Relaxed structures: monolayer PtS2 on ZrC(100)

The learned potential PET-MAD placed the sheet on the contact. DFT then relaxed the sheet and the contact's outer planes.

The sheet on a slab of the contact (C60Pt15S30Zr60), relaxed in r2SCAN+rVV10:
165
Lattice="-10.5698 0 0 5.2849 -15.2563 0 0 0 26.5526" pbc="T T F"
C -2.114 -14.239 7.032
C 1.057 -13.222 7.032
C 4.228 -12.205 7.032
C -3.171 -11.188 7.032
C 0 -10.171 7.032
C 3.171 -9.154 7.032
C -4.228 -8.137 7.032
C -1.057 -7.12 7.032
C 2.114 -6.103 7.032
C -5.285 -5.085 7.032
C -2.114 -4.068 7.032
C 1.057 -3.051 7.032
C -6.342 -2.034 7.032
C -3.171 -1.017 7.032
C 0 0 7.032
Zr 3.171 -14.239 7.085
Zr -4.228 -13.222 7.085
Zr -1.057 -12.205 7.085
Zr 2.114 -11.188 7.085
Zr -5.285 -10.171 7.085
Zr -2.114 -9.154 7.085
Zr 1.057 -8.137 7.085
Zr -6.342 -7.12 7.085
Zr -3.171 -6.103 7.085
Zr 0 -5.085 7.085
Zr -7.399 -4.068 7.085
Zr -4.228 -3.051 7.085
Zr -1.057 -2.034 7.085
Zr -8.456 -1.017 7.085
Zr -5.285 0 7.085
Zr -2.114 -14.239 9.395
C 3.171 -14.239 9.354
C -4.228 -13.222 9.354
Zr 1.057 -13.222 9.395
C -1.057 -12.205 9.354
Zr 4.228 -12.205 9.395
Zr -3.171 -11.188 9.395
C 2.114 -11.188 9.354
C -5.285 -10.171 9.354
Zr 0 -10.171 9.395
C -2.114 -9.154 9.354
Zr 3.171 -9.154 9.395
Zr -4.228 -8.137 9.395
C 1.057 -8.137 9.354
C -6.342 -7.12 9.354
Zr -1.057 -7.12 9.395
C -3.171 -6.103 9.354
Zr 2.114 -6.103 9.395
Zr -5.285 -5.085 9.395
C 0 -5.085 9.354
C -7.399 -4.068 9.354
Zr -2.114 -4.068 9.395
C -4.228 -3.051 9.354
Zr 1.057 -3.051 9.395
Zr -6.342 -2.034 9.395
C -1.057 -2.034 9.354
C -8.456 -1.017 9.354
Zr -3.171 -1.017 9.395
C -5.285 0 9.354
Zr 0 0 9.395
C -2.114 -14.239 11.748
Zr 3.171 -14.239 11.74
Zr -4.228 -13.222 11.74
C 1.057 -13.222 11.748
Zr -1.057 -12.205 11.74
C 4.228 -12.205 11.748
C -3.171 -11.188 11.748
Zr 2.114 -11.188 11.74
Zr -5.285 -10.171 11.74
C 0 -10.171 11.748
Zr -2.114 -9.154 11.74
C 3.171 -9.154 11.748
C -4.228 -8.137 11.748
Zr 1.057 -8.137 11.74
Zr -6.342 -7.12 11.74
C -1.057 -7.12 11.748
Zr -3.171 -6.103 11.74
C 2.114 -6.103 11.748
C -5.285 -5.085 11.748
Zr 0 -5.085 11.74
Zr -7.399 -4.068 11.74
C -2.114 -4.068 11.748
Zr -4.228 -3.051 11.74
C 1.057 -3.051 11.748
C -6.342 -2.034 11.748
Zr -1.057 -2.034 11.74
Zr -8.456 -1.017 11.74
C -3.171 -1.017 11.748
Zr -5.285 0 11.74
C 0 0 11.748
C 3.185 -14.216 14.041
C -4.202 -13.225 14.036
C -1.016 -12.216 14.035
C 2.139 -11.163 14.044
C -5.264 -10.177 14.045
C -2.103 -9.164 14.028
C 1.065 -8.117 14.037
C -6.35 -7.123 14.048
C -3.201 -6.121 14.022
C -0.028 -5.072 14.036
C -7.427 -4.07 14.049
C -4.252 -3.072 14.04
C -1.095 -2.016 14.031
C -8.46 -1.023 14.041
C -5.271 -0.011 14.039
Zr -5.273 -15.244 14.067
Zr -2.103 -14.247 14.054
Zr 1.065 -13.201 14.08
Zr -6.32 -12.192 14.093
Zr -3.148 -11.203 14.087
Zr -0.001 -10.15 14.088
Zr -7.397 -9.142 14.074
Zr -4.222 -8.157 14.083
Zr -1.065 -7.116 14.076
Zr 2.098 -6.091 14.076
Zr -5.294 -5.104 14.081
Zr -2.128 -4.08 14.069
Zr 1.032 -3.043 14.085
Zr -6.361 -2.049 14.086
Zr -3.171 -1.016 14.075
S -0.365 -8.916 16.731
S -7.363 -8.84 16.802
S -3.893 -8.761 16.804
S -2.034 -5.69 16.766
S 1.565 -5.742 16.771
S -5.525 -5.636 16.83
S 1.333 -11.986 16.904
S -5.701 -11.909 16.9
S -2.22 -11.861 16.907
S -0.186 -2.669 16.878
S -7.237 -2.569 16.926
S 3.151 -14.95 17.033
S -3.86 -14.872 16.986
S -3.771 -2.56 16.991
S -0.359 -14.865 17.081
Pt 1.422 -9.831 18.042
Pt -7.301 -6.761 18.025
Pt -0.248 -6.757 17.961
Pt -3.793 -6.72 18.048
Pt -5.63 -9.81 18.081
Pt -2.123 -9.793 18.08
Pt -9.038 -3.722 18.091
Pt -1.996 -3.691 18.129
Pt -3.921 -12.852 18.221
Pt 3.14 -12.882 18.218
Pt -5.537 -3.667 18.175
Pt -0.314 -0.679 18.232
Pt -0.4 -12.842 18.261
Pt -7.382 -0.636 18.293
Pt -3.851 -0.637 18.357
S 1.484 -7.796 19.236
S -5.546 -7.762 19.303
S -2.011 -7.726 19.255
S -7.279 -4.775 19.345
S -0.215 -4.79 19.286
S -3.895 -10.766 19.393
S 3.164 -10.801 19.364
S -0.367 -10.731 19.365
S -3.747 -4.722 19.364
S -5.671 -13.898 19.493
S -2.19 -13.828 19.535
S 1.363 -13.8 19.544
S -9.126 -1.759 19.455
S -5.634 -1.687 19.547
S -2.037 -1.718 19.492

The sheet on a slab of the contact (C75Pt15S30Zr75), relaxed in r2SCAN+rVV10:
195
Lattice="-10.5698 0 0 5.2849 -15.2563 0 0 0 28.9297" pbc="T T F"
C 3.171 -14.239 7.025
C -4.228 -13.222 7.025
C -1.057 -12.205 7.025
C 2.114 -11.188 7.025
C -5.285 -10.171 7.025
C -2.114 -9.154 7.025
C 1.057 -8.137 7.025
C -6.342 -7.12 7.025
C -3.171 -6.103 7.025
C 0 -5.085 7.025
C -7.399 -4.068 7.025
C -4.228 -3.051 7.025
C -1.057 -2.034 7.025
C -8.456 -1.017 7.025
C -5.285 0 7.025
Zr -2.114 -14.239 7.086
Zr 1.057 -13.222 7.086
Zr 4.228 -12.205 7.086
Zr -3.171 -11.188 7.086
Zr 0 -10.171 7.086
Zr 3.171 -9.154 7.086
Zr -4.228 -8.137 7.086
Zr -1.057 -7.12 7.086
Zr 2.114 -6.103 7.086
Zr -5.285 -5.085 7.086
Zr -2.114 -4.068 7.086
Zr 1.057 -3.051 7.086
Zr -6.342 -2.034 7.086
Zr -3.171 -1.017 7.086
Zr 0 0 7.086
C -2.114 -14.239 9.353
Zr 3.171 -14.239 9.392
Zr -4.228 -13.222 9.392
C 1.057 -13.222 9.353
Zr -1.057 -12.205 9.392
C 4.228 -12.205 9.353
C -3.171 -11.188 9.353
Zr 2.114 -11.188 9.392
Zr -5.285 -10.171 9.392
C 0 -10.171 9.353
Zr -2.114 -9.154 9.392
C 3.171 -9.154 9.353
C -4.228 -8.137 9.353
Zr 1.057 -8.137 9.392
Zr -6.342 -7.12 9.392
C -1.057 -7.12 9.353
Zr -3.171 -6.103 9.392
C 2.114 -6.103 9.353
C -5.285 -5.085 9.353
Zr 0 -5.085 9.392
Zr -7.399 -4.068 9.392
C -2.114 -4.068 9.353
Zr -4.228 -3.051 9.392
C 1.057 -3.051 9.353
C -6.342 -2.034 9.353
Zr -1.057 -2.034 9.392
Zr -8.456 -1.017 9.392
C -3.171 -1.017 9.353
Zr -5.285 0 9.392
C 0 0 9.353
Zr -2.114 -14.239 11.746
C 3.171 -14.239 11.733
C -4.228 -13.222 11.733
Zr 1.057 -13.222 11.746
C -1.057 -12.205 11.733
Zr 4.228 -12.205 11.746
Zr -3.171 -11.188 11.746
C 2.114 -11.188 11.733
C -5.285 -10.171 11.733
Zr 0 -10.171 11.746
C -2.114 -9.154 11.733
Zr 3.171 -9.154 11.746
Zr -4.228 -8.137 11.746
C 1.057 -8.137 11.733
C -6.342 -7.12 11.733
Zr -1.057 -7.12 11.746
C -3.171 -6.103 11.733
Zr 2.114 -6.103 11.746
Zr -5.285 -5.085 11.746
C 0 -5.085 11.733
C -7.399 -4.068 11.733
Zr -2.114 -4.068 11.746
C -4.228 -3.051 11.733
Zr 1.057 -3.051 11.746
Zr -6.342 -2.034 11.746
C -1.057 -2.034 11.733
C -8.456 -1.017 11.733
Zr -3.171 -1.017 11.746
C -5.285 0 11.733
Zr 0 0 11.746
C -2.114 -14.239 14.124
Zr 3.171 -14.239 14.1
Zr -4.228 -13.222 14.1
C 1.057 -13.222 14.124
Zr -1.057 -12.205 14.1
C 4.228 -12.205 14.124
C -3.171 -11.188 14.124
Zr 2.114 -11.188 14.1
Zr -5.285 -10.171 14.1
C 0 -10.171 14.124
Zr -2.114 -9.154 14.1
C 3.171 -9.154 14.124
C -4.228 -8.137 14.124
Zr 1.057 -8.137 14.1
Zr -6.342 -7.12 14.1
C -1.057 -7.12 14.124
Zr -3.171 -6.103 14.1
C 2.114 -6.103 14.124
C -5.285 -5.085 14.124
Zr 0 -5.085 14.1
Zr -7.399 -4.068 14.1
C -2.114 -4.068 14.124
Zr -4.228 -3.051 14.1
C 1.057 -3.051 14.124
C -6.342 -2.034 14.124
Zr -1.057 -2.034 14.1
Zr -8.456 -1.017 14.1
C -3.171 -1.017 14.124
Zr -5.285 0 14.1
C 0 0 14.124
Zr -5.277 -15.236 16.438
C 3.207 -14.248 16.415
C -4.207 -13.198 16.423
Zr 1.081 -13.237 16.439
Zr -6.342 -12.183 16.442
C -1.039 -12.212 16.424
Zr -3.168 -11.178 16.437
C 2.123 -11.197 16.407
Zr 0.007 -10.191 16.444
C -5.28 -10.149 16.415
C -2.123 -9.158 16.426
Zr 3.163 -9.148 16.426
C 1.029 -8.155 16.4
Zr -4.244 -8.126 16.438
C -6.37 -7.105 16.413
Zr -1.067 -7.138 16.444
C -3.197 -6.103 16.428
Zr 2.101 -6.113 16.421
Zr -5.311 -5.077 16.44
C -0.022 -5.104 16.419
C -7.435 -4.051 16.409
Zr -2.134 -4.082 16.445
C -4.233 -3.055 16.42
Zr 1.056 -3.05 16.43
Zr -6.331 -2.023 16.421
C -1.046 -2.042 16.421
C -8.443 -0.997 16.42
Zr -3.162 -1.024 16.407
C -5.261 -0.003 16.415
Zr -2.091 -14.229 16.455
S -6.693 -10.96 19.119
S -4.771 -7.79 19.145
S -3.126 -10.89 19.177
S 0.344 -10.809 19.182
S -1.292 -7.684 19.208
S 2.2 -7.74 19.151
S -4.992 -14.031 19.295
S -1.462 -13.96 19.285
S 2.023 -13.912 19.299
S -6.526 -4.714 19.264
S -3.004 -4.619 19.315
S 0.459 -4.612 19.382
S -8.466 -1.739 19.425
S -4.906 -1.669 19.382
S -1.402 -1.665 19.479
Pt -6.584 -8.812 20.339
Pt -4.908 -11.881 20.427
Pt -3.066 -8.811 20.401
Pt 0.441 -8.77 20.428
Pt -1.391 -11.86 20.459
Pt 2.117 -11.841 20.462
Pt -4.804 -5.77 20.472
Pt -8.332 -5.742 20.512
Pt -3.188 -14.93 20.609
Pt 0.32 -14.903 20.61
Pt 3.842 -14.892 20.649
Pt -1.303 -5.718 20.561
Pt -6.647 -2.727 20.621
Pt -3.144 -2.688 20.685
Pt 0.387 -2.688 20.747
S -4.847 -9.845 21.612
S 2.221 -9.777 21.636
S -3.162 -12.847 21.749
S -1.311 -9.813 21.681
S -6.547 -6.848 21.657
S -3.046 -6.828 21.724
S 0.489 -6.774 21.746
S 0.344 -12.813 21.776
S 3.87 -12.78 21.75
S -4.891 -3.809 21.842
S -8.369 -3.771 21.877
S -1.395 -3.74 21.937
S -6.715 -0.689 21.883
S -10.251 -0.594 21.934
S -3.234 -0.62 21.925
